Relaxed surfaces of N11Ni34Zn12 (Amm2)

Miller indices refer to the conventional cell with roughly a = 3.7 Å, b = 3.7 Å, c = 85.4 Å. A slab's termination, or an adsorbate's site, needn't be the most stable one. Unless it was free, the lattice is the bulk crystal's, which may come from another functional.

A (001) slab (N11Ni34Zn12), relaxed in r2SCAN with the first 42 atoms held:
57
Lattice="3.7154 0 0 0 3.7293 0 0 0 54.771" pbc="T T F"
Ni 1.858 0 12.355
Zn 0 1.865 12.369
Ni 0 0 14.2
N 1.858 0 14.201
Ni 1.858 1.865 14.208
Ni 1.858 0 16.06
Zn 0 1.865 16.073
Ni 0 0 17.924
N 1.858 0 17.931
Ni 1.858 1.865 17.924
Ni 1.858 0 19.791
Zn 0 1.865 19.791
Ni 0 0 21.655
N 1.858 0 21.656
Ni 1.858 1.865 21.657
Ni 1.858 0 23.518
Zn 0 1.865 23.52
Ni 0 0 25.382
N 1.858 0 25.381
Ni 1.858 1.865 25.382
Ni 1.858 0 27.244
Zn 0 1.865 27.244
Ni 0 0 29.107
N 1.858 0 29.107
Ni 1.858 1.865 29.105
Ni 1.858 0 30.969
Zn 0 1.865 30.969
Ni 0 0 32.831
N 1.858 0 32.832
Ni 1.858 1.865 32.832
Ni 1.858 0 34.695
Zn 0 1.865 34.695
Ni 0 0 36.556
N 1.858 0 36.557
Ni 1.858 1.865 36.559
Ni 1.858 0 38.42
Zn 0 1.865 38.419
Ni 0 0 40.283
N 1.858 0 40.283
Ni 1.858 1.865 40.279
Ni 1.858 0 42.145
Zn 0 1.865 42.147
N 0 1.865 6.965
Ni 0 0 7.193
Ni 1.858 1.865 7.191
Zn 1.858 0 9
Zn 0 1.865 9.104
Ni 0 0 10.714
Ni 1.858 1.865 10.714
Ni 0 0 44.018
N 1.858 0 44.005
Ni 1.858 1.865 44.018
Ni 1.858 0 45.879
Zn 0 1.865 45.87
Ni 0 0 47.624
Ni 1.858 1.865 47.624
N 1.858 0 47.776
